Relaxed point defects in NaYW2O8 (C2/m)

Each is one defect in a periodic cell, named by the atoms that it adds and removes. Nearby atoms may have rearranged, and its site needn't be the most stable one. Unless it was free, the lattice is the bulk crystal's, which may come from another functional.

O in place of one Y atom (Na8O65W16Y7, charge +1), loosely relaxed in r2SCAN:
96
Lattice="0 -10.6551 0 1.2254 0 11.5565 -9.2939 -5.3276 5.7601" pbc="T T T"
O -1.238 -10.882 0.89
O -1.262 -5.439 1.915
O -1.014 -2.669 1.96
O -1.065 -8.342 2.241
Na -0.06 -10.324 2.717
Na -4.111 -10.482 2.862
W -2.14 -7.17 2.89
W -2.107 -3.597 2.979
O -3.228 -2.448 3.7
O -3.375 -8.114 3.752
O -3.053 -5.276 3.788
O -5.922 -9.336 4.258
O -5.992 -12.022 4.391
O -1.026 -6.655 4.36
O -0.959 -3.984 4.358
O -3.124 -10.678 4.984
O -5.666 -3.947 5.176
O -0.691 -9.279 5.283
O -5.647 -6.672 5.324
O -0.67 -1.393 5.266
W -7.081 -10.708 5.63
W -2.14 -5.35 5.606
Y -4.331 -12.73 5.757
Y -4.439 -8.543 5.756
Y -9.229 -7.432 5.753
W -1.563 -10.683 5.929
W -6.61 -5.258 5.926
O -7.886 -9.223 6.214
O -3.039 -6.687 6.339
O -2.992 -3.927 6.256
O -7.939 -11.921 6.529
O -5.447 -10.64 6.516
O -0.575 -5.339 6.563
O -7.564 -14.641 7.2
O -2.682 -11.925 7.244
O -2.785 -9.26 7.167
O -7.697 -6.626 7.239
O -5.612 -5.332 7.721
O -5.314 -13.101 7.827
O -0.659 -10.589 7.761
O -5.392 -8.16 7.815
O -0.456 -7.85 7.83
O -0.409 -2.833 7.832
W -6.461 -14.185 8.645
Na -8.449 -10.932 8.626
W -1.701 -8.884 8.557
W -6.53 -7.091 8.649
Na -3.542 -5.441 8.649
Na -4.561 -10.862 8.715
Na 0.435 -5.249 8.661
W -1.496 -1.73 8.668
O -7.608 -13.144 9.522
O -7.632 -8.158 9.529
O -2.695 -7.787 9.523
O -2.328 -10.506 9.637
O -7.368 -5.307 9.599
O -2.637 -2.742 9.565
O -5.339 -6.657 10.103
O -5.298 -4.017 10.083
O -0.37 -1.248 10.134
O -0.33 -9.085 10.275
O -0.185 -6.813 10.638
O -7.532 -10.661 10.79
O -2.559 -5.385 10.761
O -5.075 -12.031 10.976
O -5.071 -9.283 11.017
O -0.066 -4.121 10.956
O 0.163 -8.033 11.071
W -6.44 -5.339 11.364
W -1.507 -10.743 11.493
Y -8.624 -8.577 11.545
Y -3.82 -3.206 11.547
Y -8.661 -12.75 11.559
Y -3.762 -7.468 11.571
W -5.942 -10.665 11.731
W -1.122 -5.219 11.855
O -7.311 -14.601 12.055
O -2.468 -12.085 12.109
O -7.321 -6.709 12.07
O -2.393 -9.344 12.153
O -4.85 -5.318 12.311
O -1.987 -6.786 12.861
O -2.083 -4.018 12.927
O -7.047 -11.993 12.985
O -7.07 -9.354 12.987
O -4.996 -10.623 13.471
O -4.709 -13.452 13.583
O -4.798 -7.772 13.585
W -5.881 -8.907 14.42
Na -7.845 -15.675 14.468
W -5.914 -12.464 14.458
Na -4.033 -5.339 14.561
O -6.978 -13.63 15.157
O -7.057 -7.901 15.269
O -6.782 -10.729 15.391
O -6.854 -5.518 16.472

O in place of one Y atom (Na8O65W16Y7, charge +3), loosely relaxed in r2SCAN:
96
Lattice="0 -10.6551 0 1.2254 0 11.5565 -9.2939 -5.3276 5.7601" pbc="T T T"
O -1.229 -10.892 0.893
O -1.258 -5.433 1.923
O -0.994 -2.674 1.963
O -1.063 -8.334 2.204
Na -0.069 -10.335 2.736
Na -4.086 -10.514 2.85
W -2.134 -7.168 2.88
W -2.095 -3.585 2.99
O -3.372 -8.12 3.734
O -3.216 -2.43 3.7
O -3.045 -5.264 3.778
O -5.952 -9.386 4.289
O -6.033 -12.073 4.42
O -1.033 -6.653 4.355
O -0.955 -3.982 4.372
O -3.137 -10.677 4.998
O -5.649 -3.938 5.165
O -0.697 -9.28 5.273
O -5.657 -6.657 5.307
O -0.673 -1.395 5.262
W -7.09 -10.742 5.645
W -2.147 -5.353 5.607
Y -4.433 -8.538 5.733
Y -9.247 -7.447 5.745
Y -4.297 -12.727 5.761
Y 0.611 -7.427 5.802
W -1.559 -10.685 5.926
W -6.63 -5.251 5.893
O -7.909 -9.264 6.23
O -3.066 -6.683 6.329
O -2.997 -3.927 6.257
O -7.991 -11.961 6.524
O -5.477 -10.671 6.538
O -0.587 -5.345 6.568
O -7.532 -14.632 7.192
O -2.794 -9.249 7.165
O -7.683 -6.611 7.201
O -2.682 -11.919 7.254
O -5.647 -5.307 7.724
O -5.297 -13.081 7.839
O -0.661 -10.588 7.76
O -5.408 -8.16 7.795
O -0.441 -7.859 7.835
O -0.409 -2.838 7.845
W -1.699 -8.889 8.545
Na -8.452 -10.874 8.641
W -6.54 -7.099 8.639
Na -3.511 -5.404 8.632
W -6.429 -14.157 8.674
Na -4.559 -10.819 8.734
Na 0.412 -5.132 8.67
W -1.501 -1.73 8.671
O -7.599 -13.125 9.517
O -7.65 -8.161 9.504
O -2.671 -7.794 9.538
O -7.355 -5.297 9.581
O -2.643 -2.735 9.576
O -2.306 -10.493 9.653
O -5.358 -6.66 10.092
O -5.288 -4.011 10.084
O -0.377 -1.252 10.144
O -0.25 -9.056 10.291
O -0.17 -6.866 10.646
O -7.532 -10.647 10.796
O -2.544 -5.392 10.762
O -0.05 -4.138 10.948
O -5.078 -12.023 10.982
O -5.066 -9.28 11.03
O 0.213 -8.032 11.051
W -6.436 -5.349 11.364
W -1.508 -10.769 11.506
Y -8.628 -8.567 11.556
Y -3.744 -7.478 11.569
Y -3.83 -3.182 11.557
W -5.95 -10.659 11.733
W -1.141 -5.171 11.888
O -7.316 -14.607 12.031
O -2.355 -9.331 12.132
O -7.319 -6.709 12.079
O -2.487 -12.072 12.163
O -4.848 -5.321 12.303
O -1.982 -6.767 12.855
O -2.093 -3.972 12.927
O -7.047 -12.013 12.974
O -7.064 -9.361 12.999
O -5.015 -10.645 13.498
O -4.727 -13.486 13.607
O -4.782 -7.783 13.601
W -5.951 -12.498 14.448
W -5.874 -8.908 14.422
Na -7.821 -5.119 14.39
Na -4.021 -5.293 14.534
O -7.022 -13.665 15.139
O -7.048 -7.908 15.277
O -6.789 -10.771 15.396
O -6.862 -5.492 16.442

O in place of one Y atom (Na8O65W16Y7, charge -1), loosely relaxed in r2SCAN:
96
Lattice="0 -10.6551 0 1.2254 0 11.5565 -9.2939 -5.3276 5.7601" pbc="T T T"
O -1.246 -10.856 0.881
O -1.261 -5.442 1.905
O -1.017 -2.646 1.961
O -1.076 -8.342 2.281
Na -0.051 -10.315 2.702
Na -4.121 -10.476 2.872
W -2.164 -7.165 2.898
W -2.133 -3.611 2.918
O -3.248 -2.48 3.689
O -3.38 -8.119 3.776
O -3.06 -5.306 3.813
O -5.907 -9.327 4.241
O -0.975 -4.003 4.326
O -5.96 -12.014 4.37
O -1.02 -6.656 4.36
O -3.127 -10.682 4.978
O -5.663 -3.948 5.199
O -0.698 -9.272 5.282
O -0.681 -1.393 5.266
O -5.644 -6.675 5.354
W -7.071 -10.692 5.602
W -2.128 -5.344 5.599
Y -4.334 -12.738 5.754
Y -4.448 -8.538 5.77
Y -9.228 -7.409 5.753
W -1.569 -10.677 5.934
W -6.599 -5.268 5.953
O -7.874 -9.207 6.19
O -3.016 -6.681 6.347
O -2.977 -3.921 6.26
O -7.911 -11.907 6.509
O -5.439 -10.63 6.502
O -0.551 -5.338 6.553
O -7.577 -14.634 7.218
O -2.691 -11.929 7.231
O -2.775 -9.265 7.176
O -7.7 -6.622 7.263
O -0.663 -10.594 7.742
O -5.317 -13.11 7.822
O -5.394 -8.153 7.828
O -0.46 -7.84 7.843
O -5.599 -5.329 7.76
O -0.403 -2.82 7.811
W -6.466 -14.21 8.634
Na -8.46 -11.032 8.608
W -1.708 -8.859 8.598
Na -4.558 -10.908 8.698
W -6.513 -7.068 8.669
Na -3.542 -5.446 8.652
Na 0.471 -5.409 8.661
W -1.485 -1.717 8.656
O -7.609 -13.168 9.535
O -7.624 -8.137 9.544
O -2.744 -7.739 9.491
O -2.629 -2.748 9.532
O -2.367 -10.519 9.609
O -7.392 -5.305 9.629
O -5.338 -6.654 10.127
O -5.313 -4.012 10.113
O -0.355 -1.23 10.106
O -0.448 -9.125 10.269
O -0.213 -6.761 10.683
O -7.522 -10.672 10.769
O -2.579 -5.313 10.78
O -5.053 -12.025 10.965
O -5.069 -9.274 11.012
O -0.082 -4.063 10.999
O 0.201 -8.069 11.081
W -6.461 -5.323 11.378
W -1.502 -10.675 11.469
Y -8.632 -8.59 11.529
Y -3.755 -3.243 11.534
Y -8.654 -12.756 11.554
Y -3.78 -7.443 11.586
W -5.93 -10.668 11.718
W -1.052 -5.325 11.774
O -2.44 -12.079 12.015
O -7.343 -14.603 12.091
O -7.327 -6.717 12.057
O -2.439 -9.344 12.19
O -4.871 -5.318 12.333
O -2.017 -6.788 12.886
O -2.07 -4.084 12.947
O -7.027 -11.997 12.968
O -7.067 -9.359 12.974
O -4.979 -10.621 13.452
O -4.652 -13.428 13.556
O -4.818 -7.765 13.577
W -5.864 -12.456 14.439
W -5.882 -8.916 14.42
Na -7.945 -15.59 14.616
Na -4.024 -5.26 14.554
O -6.909 -13.643 15.117
O -7.063 -7.927 15.279
O -6.766 -10.733 15.377
O -6.851 -5.512 16.514

O in place of one Y atom (Na8O65W16Y7, charge -3), loosely relaxed in r2SCAN:
96
Lattice="0 -10.6551 0 1.2254 0 11.5565 -9.2939 -5.3276 5.7601" pbc="T T T"
O -1.297 -10.961 0.831
O -0.479 -8.459 1.017
O -1.309 -5.35 1.941
O -1.293 -8.142 2.04
O -0.961 -2.564 2.075
Na -0.021 -10.226 2.55
Na -4.122 -10.382 2.817
W -2.142 -3.572 2.883
W -2.333 -7.008 2.967
O -3.418 -8.154 3.792
O -3.108 -5.352 3.85
O -3.234 -2.493 3.785
O -5.918 -9.328 4.241
O -5.991 -12.029 4.381
O -1.035 -6.675 4.362
O -1.02 -4.054 4.371
O -3.152 -10.665 4.953
O -0.697 -9.285 5.195
O -5.61 -3.994 5.162
O -0.709 -1.401 5.263
O -5.597 -6.733 5.397
W -7.067 -10.672 5.607
W -2.101 -5.344 5.643
Y -4.323 -12.734 5.75
Y -4.379 -8.592 5.816
W -1.582 -10.656 5.917
W -6.545 -5.31 5.941
O -7.894 -9.198 6.187
O -2.981 -6.715 6.35
O -3.005 -3.963 6.31
O -5.426 -10.614 6.492
O -7.835 -11.874 6.576
O -0.539 -5.351 6.598
O -7.456 -14.648 7.182
O -2.71 -11.984 7.168
O -2.726 -9.341 7.175
O -7.684 -6.625 7.261
O -0.656 -10.643 7.679
O -5.28 -13.101 7.844
O -0.438 -7.859 7.782
O -5.55 -5.365 7.772
O -0.437 -2.818 7.762
O -5.399 -8.19 7.858
W -6.419 -14.22 8.638
Na -8.528 -11.037 8.621
W -1.547 -1.744 8.634
Na -4.565 -10.788 8.653
W -1.601 -8.894 8.672
W -6.516 -7.076 8.673
Na 0.436 -5.683 8.706
Na -3.493 -5.443 8.683
O -7.619 -13.195 9.497
O -2.48 -10.661 9.529
O -7.635 -8.137 9.549
O -2.734 -7.777 9.483
O -2.67 -2.835 9.468
O -7.393 -5.312 9.609
O -0.373 -1.299 10.043
O -0.503 -9.329 10.095
O -5.353 -6.665 10.147
O -5.307 -4.027 10.128
O -7.551 -10.681 10.764
O -0.237 -6.53 10.759
O -2.644 -5.252 10.819
O -5.123 -12.056 10.974
O -5.07 -9.299 10.999
O -0.177 -3.853 11.131
W -1.494 -10.621 11.358
W -6.477 -5.334 11.379
Y -8.669 -12.784 11.527
Y -8.675 -8.585 11.537
Y -3.707 -3.223 11.518
Y -3.736 -7.409 11.56
W -5.956 -10.669 11.713
W -1.014 -5.319 11.715
O -2.517 -11.996 11.89
O -7.369 -14.605 12.068
O -2.394 -9.273 12.128
O -7.359 -6.721 12.05
O -4.922 -5.319 12.36
O -7.064 -12.005 12.981
O -7.078 -9.366 12.961
O -2.172 -6.595 12.972
O -2.146 -3.926 13.068
O -5.002 -10.646 13.452
O -4.828 -7.821 13.529
O -4.697 -13.436 13.558
W -5.899 -12.455 14.446
W -5.898 -8.924 14.416
Na -3.976 -4.927 14.47
Na -7.994 -15.61 14.666
O -6.952 -13.63 15.142
O -7.062 -7.912 15.268
O -6.787 -10.73 15.387
O -6.8 -5.536 16.507
Y -8.058 -7.409 17.305

O in place of one Y atom (Na8O65W16Y7, charge -5), loosely relaxed in r2SCAN:
96
Lattice="0 -10.6551 0 1.2254 0 11.5565 -9.2939 -5.3276 5.7601" pbc="T T T"
Y -0.036 -2.121 0.059
O -1.524 -0.924 1.075
O -1.274 -5.423 1.99
O -0.697 -2.876 2.201
Na -0.14 -10.22 2.342
Na -3.946 -11.142 2.466
O -1.025 -8.179 2.54
W -2.23 -7.047 2.991
W -2.079 -3.629 2.951
O -3.161 -2.422 3.731
O -3.447 -8.017 3.84
O -3.065 -5.265 3.904
O -5.949 -9.338 4.263
O -5.985 -12.035 4.365
O -1.058 -6.585 4.506
O -1.014 -4.023 4.501
O -3.17 -10.658 4.881
O -0.685 -9.26 5.148
O -5.648 -3.975 5.142
O -0.696 -1.377 5.185
O -5.65 -6.711 5.384
W -7.078 -10.702 5.603
Y -4.288 -12.71 5.722
W -2.128 -5.3 5.735
W -1.584 -10.636 5.833
Y -4.42 -8.577 5.777
W -6.583 -5.283 5.941
O -7.87 -9.231 6.212
O -3.068 -3.904 6.341
O -3.055 -6.66 6.412
O -7.898 -11.915 6.535
O -5.443 -10.645 6.5
O -0.6 -5.243 6.734
O -2.695 -11.945 7.123
O -2.759 -9.316 7.055
O -7.511 -14.619 7.197
O -7.684 -6.61 7.276
O -0.645 -10.58 7.558
O -0.511 -7.782 7.652
O -5.557 -5.325 7.75
O -5.284 -13.107 7.807
O -5.414 -8.158 7.844
O -0.373 -2.632 7.764
W -6.42 -14.207 8.644
Na -8.497 -11.057 8.613
W -1.673 -8.829 8.56
W -1.527 -1.596 8.645
Na -4.545 -10.893 8.669
W -6.51 -7.039 8.684
Na 0.416 -5.784 8.734
Na -3.527 -5.397 8.752
O -2.433 -10.563 9.41
O -2.769 -7.699 9.422
O -2.615 -2.784 9.407
O -7.569 -13.125 9.498
O -7.6 -8.097 9.592
O -7.355 -5.263 9.599
O -0.445 -9.261 9.812
O -0.304 -1.165 10.036
O -5.313 -6.614 10.137
O -5.264 -3.968 10.123
O -7.605 -10.649 10.797
O -0.192 -6.572 10.8
O -5.165 -11.993 10.92
O -2.596 -5.248 10.855
O -5.163 -9.239 10.969
O -0.141 -3.899 11.134
W -1.198 -10.403 11.399
W -6.396 -5.284 11.386
Y -8.665 -12.774 11.511
Y -3.531 -2.999 11.503
Y -8.675 -8.521 11.581
Y -3.682 -7.463 11.553
W -5.983 -10.626 11.708
W -0.987 -5.355 11.747
O -2.541 -11.857 11.803
O -2.539 -9.272 11.979
O 0.046 -9.348 12.035
O -7.315 -6.665 12.038
O -7.325 -14.563 12.052
O -4.889 -5.304 12.399
O -7.07 -11.993 12.981
O -7.086 -9.341 12.986
O -2.061 -6.697 12.971
O -2.065 -3.933 13.085
O -5.012 -10.624 13.439
O -4.626 -13.36 13.535
O -4.828 -7.781 13.544
W -5.886 -12.446 14.419
W -5.876 -8.905 14.419
Na -3.902 -4.902 14.462
Na -7.971 -15.66 14.597
O -6.898 -13.688 15.064
O -7.047 -7.913 15.287
O -6.793 -10.763 15.388
O -6.847 -5.527 16.532

O in place of one Y atom (Na8O65W16Y7, charge -2, atomic moments summing to 0.8 μB), loosely relaxed in r2SCAN:
96
Lattice="0 -10.6551 0 1.2254 0 11.5565 -9.2939 -5.3276 5.7601" pbc="T T T"
O -1.223 -10.873 0.826
O -1.287 -5.368 2.008
O -0.993 -2.605 2.018
O -1.072 -8.282 2.232
Na -0.056 -10.286 2.681
Na -4.096 -10.608 2.805
W -2.174 -7.144 2.915
W -2.087 -3.626 2.935
O -3.285 -2.548 3.687
O -3.361 -8.141 3.777
O -3.076 -5.329 3.854
O -5.888 -9.343 4.251
O -5.982 -12.03 4.383
O -1.017 -6.668 4.379
O -0.977 -4.008 4.371
O -3.154 -10.712 4.954
O -0.714 -9.299 5.239
O -5.648 -3.983 5.192
O -0.7 -1.412 5.268
O -5.607 -6.721 5.406
W -7.056 -10.691 5.612
W -2.134 -5.372 5.626
Y -4.33 -12.765 5.749
Y -4.374 -8.597 5.805
Y -9.235 -7.404 5.752
W -1.593 -10.684 5.933
W -6.571 -5.313 5.956
O -7.863 -9.205 6.187
O -3.008 -3.971 6.285
O -2.991 -6.729 6.379
O -7.883 -11.896 6.548
O -5.431 -10.642 6.512
O -0.554 -5.35 6.58
O -7.562 -14.659 7.207
O -2.71 -12.037 7.188
O -2.759 -9.398 7.193
O -7.686 -6.639 7.268
O -0.668 -10.691 7.703
O -5.33 -13.12 7.826
O -5.386 -8.173 7.848
O -0.468 -7.942 7.76
O -5.587 -5.344 7.776
O -0.412 -2.852 7.794
W -6.469 -14.226 8.638
Na -8.463 -11.051 8.644
Na -4.556 -10.82 8.669
W -1.61 -8.948 8.673
W -6.506 -7.078 8.679
Na -3.518 -5.558 8.653
Na 0.494 -4.886 8.668
W -1.552 -1.78 8.651
O -7.626 -13.191 9.532
O -2.727 -7.82 9.504
O -2.655 -2.879 9.5
O -2.468 -10.721 9.555
O -7.622 -8.145 9.551
O -7.391 -5.324 9.629
O -0.499 -9.364 10.105
O -5.331 -6.66 10.139
O -5.327 -4.014 10.127
O -0.37 -1.365 10.081
O -0.329 -6.539 10.253
O -7.535 -10.673 10.775
O -2.615 -5.325 10.815
O -5.084 -12.041 10.986
O -5.072 -9.289 11.01
O -0.051 -4.021 11.092
W -1.467 -10.665 11.379
O 0.259 -6.872 11.397
W -6.454 -5.324 11.388
Y -8.643 -8.563 11.54
Y -3.749 -3.219 11.522
Y -8.675 -12.775 11.577
Y -3.749 -7.458 11.562
W -5.949 -10.669 11.721
W -1.061 -5.294 11.79
O -2.43 -12.071 11.96
O -7.355 -14.613 12.094
O -2.411 -9.335 12.116
O -7.321 -6.723 12.061
O -4.881 -5.305 12.353
O -2.014 -6.759 12.896
O -2.048 -4.059 12.934
O -7.037 -12.005 12.978
O -7.058 -9.359 12.976
O -4.987 -10.622 13.465
O -4.68 -13.427 13.577
O -4.79 -7.779 13.561
W -5.831 -8.927 14.418
W -5.915 -12.464 14.458
Na -3.993 -4.97 14.535
Na -7.982 -15.637 14.636
O -6.943 -13.653 15.157
O -7.053 -7.974 15.274
O -6.781 -10.75 15.394
O -6.808 -5.558 16.497

O in place of one Y atom (Na8O65W16Y7, charge -4, atomic moments summing to 0.9 μB), loosely relaxed in r2SCAN:
96
Lattice="0 -10.6551 0 1.2254 0 11.5565 -9.2939 -5.3276 5.7601" pbc="T T T"
O -0.806 -10.774 0.558
O -2.348 -10.456 1.872
O -1.269 -5.305 1.927
O -1.002 -2.524 2.003
O -0.985 -8.081 2.156
Na -0.184 -10.159 2.675
W -2.173 -7.061 2.878
W -2.147 -3.53 2.879
Na -4.194 -10.718 2.974
O -3.295 -8.12 3.761
O -3.055 -5.28 3.848
O -3.246 -2.438 3.758
O -5.894 -9.31 4.224
O -5.942 -12.002 4.335
O -0.995 -6.601 4.357
O -0.996 -3.967 4.351
O -3.164 -10.638 5.013
O -0.71 -9.242 5.205
O -5.589 -3.951 5.172
O -0.701 -1.356 5.258
O -5.512 -6.696 5.367
W -7.053 -10.683 5.578
W -2.101 -5.305 5.603
Y -4.293 -12.715 5.773
Y -4.316 -8.574 5.775
Y 0.604 -7.428 5.777
Y 0.612 -3.209 5.784
W -1.572 -10.623 5.948
W -6.506 -5.302 5.908
O -7.879 -9.226 6.189
O -2.95 -6.684 6.328
O -2.99 -3.927 6.31
O -7.857 -11.917 6.491
O -5.434 -10.614 6.489
O -0.527 -5.297 6.577
O -7.526 -14.666 7.154
O -2.7 -11.952 7.182
O -2.717 -9.302 7.188
O -7.607 -6.654 7.188
O -0.621 -10.598 7.671
O -5.329 -13.099 7.808
O -5.365 -8.185 7.838
O -0.406 -7.865 7.81
O -5.545 -5.33 7.751
O -0.406 -2.702 7.767
W -6.469 -14.22 8.603
Na -8.504 -11.102 8.576
Na -4.525 -10.653 8.644
W -6.49 -7.067 8.642
W -1.596 -8.882 8.715
Na 0.433 -5.711 8.709
Na -3.471 -5.351 8.652
W -1.552 -1.684 8.686
O -2.72 -7.696 9.429
O -2.654 -2.865 9.43
O -7.635 -13.185 9.487
O -2.435 -10.631 9.489
O -7.616 -8.109 9.53
O -7.393 -5.298 9.573
O -5.33 -6.619 10.106
O -5.318 -3.983 10.095
O -0.365 -1.254 10.082
O -0.509 -9.284 10.156
O -7.552 -10.687 10.738
O -0.166 -6.54 10.801
O -2.605 -5.253 10.811
O -5.143 -9.25 10.925
O -5.076 -12.01 10.956
O -0.149 -3.855 11.084
W -6.455 -5.295 11.346
W -1.394 -10.569 11.546
Y -3.715 -7.38 11.509
Y -3.668 -3.192 11.481
W -5.956 -10.637 11.671
W -0.976 -5.306 11.712
O -2.388 -12.051 11.792
O -2.562 -9.208 11.82
O -7.363 -14.578 12.033
O -7.325 -6.693 12.013
O -4.903 -5.272 12.329
O -7.058 -9.343 12.935
O -2.075 -6.649 12.947
O -7.047 -11.989 12.962
O -2.139 -3.945 13.057
O -4.985 -10.614 13.418
O -4.663 -13.401 13.521
O -4.81 -7.765 13.51
W -5.877 -12.439 14.41
W -5.849 -8.91 14.374
Na -3.929 -5.009 14.447
Na -8.021 -15.563 14.724
O -6.913 -13.624 15.117
O -7.04 -7.934 15.234
O -6.761 -10.729 15.359
O -6.682 -5.568 16.388
Y -8.007 -7.425 17.259

O in place of one W atom (Na8O65W15Y8, charge +2), loosely relaxed in r2SCAN:
96
Lattice="0 -10.6551 0 1.2254 0 11.5565 -9.2939 -5.3276 5.7601" pbc="T T T"
O -1.18 -10.506 0.771
O -1.09 -5.067 1.977
O -1.016 -2.258 2.055
O -1.184 -8.61 2.338
O -2.24 -7.888 2.489
Na -4.144 -10.841 2.872
W -2.174 -3.318 2.874
Na -0.235 -10.867 2.979
O -3.108 -8.301 3.33
O -3.331 -2.27 3.706
O -3.255 -5.053 3.764
O -5.917 -9.337 4.309
O -5.961 -11.993 4.366
O -1.164 -3.831 4.376
O -0.72 -6.212 4.965
O -3.2 -10.587 5.057
O -5.694 -6.707 5.188
O -0.762 -9.21 5.264
O -5.689 -3.934 5.287
O -0.712 -1.309 5.279
W -2.45 -5.253 5.368
W -7.091 -10.669 5.599
Y 0.6 -3.229 5.735
Y -4.355 -12.711 5.825
Y -4.41 -8.622 5.839
W -6.552 -5.337 5.939
W -1.607 -10.601 5.99
O -3.153 -6.727 6.044
O -7.948 -9.255 6.247
O -0.586 -5.404 6.241
O -7.96 -12.024 6.355
O -3.086 -3.973 6.434
O -5.514 -10.662 6.564
O -7.711 -14.664 7.222
O -2.733 -9.293 7.244
O -7.683 -6.664 7.177
O -2.719 -11.979 7.264
O -5.643 -5.349 7.707
O -5.414 -13.179 7.833
O -0.674 -10.63 7.75
O -5.419 -8.209 7.801
O -0.446 -7.739 7.831
O -0.472 -2.889 7.802
W -6.548 -7.112 8.62
Na -3.574 -5.035 8.595
W -6.556 -14.244 8.669
Na -8.412 -10.926 8.688
Na -4.57 -10.586 8.729
W -1.548 -8.846 8.667
Na 0.446 -5.286 8.691
W -1.556 -1.791 8.685
O -7.697 -13.162 9.511
O -7.678 -8.17 9.483
O -2.682 -7.78 9.509
O -2.467 -10.635 9.629
O -7.429 -5.34 9.592
O -2.641 -2.899 9.565
O -0.396 -9.286 10.099
O -5.38 -6.674 10.053
O -5.371 -4.02 10.113
O -0.412 -1.309 10.135
O -7.509 -10.688 10.807
O -5.072 -9.385 10.928
O -0.018 -3.98 10.866
O -5.106 -12.117 11.072
O -2.55 -5.407 11.073
O 0.014 -6.731 11.244
W -6.473 -5.381 11.35
W -1.556 -10.59 11.361
Y -3.89 -7.562 11.426
Y -8.531 -12.914 11.649
Y -3.738 -3.228 11.612
W -5.95 -10.706 11.748
W -0.671 -5.249 11.928
O -7.315 -6.794 12.025
O -2.438 -11.933 12.113
O -2.379 -9.181 12.079
O -7.353 -14.719 12.176
O -4.914 -5.363 12.293
O -2.409 -6.194 12.359
O -1.941 -3.815 12.914
O -7.053 -12.009 13.045
O -7.057 -9.357 12.989
O -4.994 -10.678 13.505
O -4.743 -13.506 13.618
O -4.735 -7.853 13.561
W -5.872 -8.919 14.424
Na -3.98 -5.705 14.406
Na -7.834 -5.304 14.366
W -5.87 -12.44 14.473
O -7.003 -13.527 15.297
O -6.987 -7.826 15.26
O -6.773 -10.671 15.387
O -6.917 -5.335 16.544
Y -8.006 -13.943 17.265
Y -8.041 -7.4 17.266

O in place of one W atom (Na8O65W15Y8, charge -2), loosely relaxed in r2SCAN:
96
Lattice="0 -10.6551 0 1.2254 0 11.5565 -9.2939 -5.3276 5.7601" pbc="T T T"
O -1.248 -10.641 0.804
O -1.251 -5.321 1.945
O -1.086 -8.164 2.021
O -1.081 -2.479 2.009
Na -4.11 -10.827 2.855
Na -0.154 -10.585 2.875
W -2.205 -7.1 2.881
W -2.152 -3.573 2.875
O -3.311 -2.523 3.743
O -3.317 -8.173 3.759
O -3.048 -5.345 3.805
O -5.941 -12.012 4.348
O -1.005 -6.675 4.331
O -1.005 -4.001 4.34
O -5.943 -9.284 4.351
O -5.871 -6.379 4.829
O -5.884 -4.159 4.887
O -3.185 -10.688 5.017
O -0.723 -1.395 5.25
O -0.728 -9.302 5.251
O -6.386 -5.298 5.41
W -7.075 -10.644 5.598
W -2.12 -5.351 5.579
Y -9.21 -14.01 5.753
Y -4.328 -12.768 5.785
Y -4.317 -8.615 5.809
Y -9.188 -7.27 5.759
W -1.595 -10.679 5.966
O -3.047 -6.722 6.25
O -7.962 -12.011 6.305
O -7.937 -9.253 6.271
O -3.055 -3.981 6.253
O -5.491 -10.657 6.557
O -0.572 -5.356 6.555
O -2.725 -12.012 7.217
O -2.715 -9.346 7.21
O -7.851 -14.567 7.393
O -7.878 -6.659 7.41
O -5.419 -8.019 7.646
O -5.389 -13.19 7.723
O -0.664 -10.692 7.726
O -0.439 -7.861 7.802
O -0.421 -2.866 7.813
O -5.657 -5.286 7.978
W -6.528 -14.301 8.581
Na -8.455 -10.962 8.637
W -6.537 -6.969 8.571
Na -4.573 -11.112 8.73
W -1.578 -8.893 8.679
Na -3.557 -5.336 8.688
Na 0.435 -5.167 8.678
W -1.526 -1.776 8.668
O -2.688 -7.78 9.493
O -2.692 -2.828 9.503
O -7.542 -13.159 9.618
O -2.479 -10.654 9.588
O -7.512 -8.11 9.611
O -7.463 -5.296 9.718
O -0.437 -9.326 10.125
O -0.425 -1.337 10.129
O -5.359 -6.642 10.176
O -5.37 -3.954 10.205
O -7.508 -10.646 10.781
O -2.527 -5.313 10.772
O -5.027 -11.996 11.012
O -0.081 -6.711 11.04
O -0.061 -3.952 11.012
O -5.057 -9.258 11.059
W -1.568 -10.644 11.376
W -6.449 -5.315 11.38
Y -8.624 -12.8 11.517
Y -8.597 -8.525 11.474
Y -3.765 -7.354 11.527
Y -3.751 -3.277 11.534
W -5.929 -10.641 11.731
W -0.94 -5.319 11.725
O -2.444 -12.025 12.083
O -2.451 -9.268 12.065
O -7.336 -6.685 12.147
O -7.345 -14.622 12.174
O -4.848 -5.317 12.349
O -7.042 -11.976 12.986
O -7.054 -9.335 13.003
O -2.107 -6.652 12.993
O -2.094 -4.007 12.992
O -4.982 -10.651 13.513
O -4.754 -13.473 13.585
O -4.765 -7.814 13.573
Na -7.78 -5.304 14.289
W -5.892 -12.408 14.432
W -5.873 -8.887 14.432
Na -3.911 -5.223 14.407
O -7.032 -13.461 15.269
O -7.025 -7.841 15.268
O -6.763 -10.657 15.382
O -7.131 -5.311 16.493
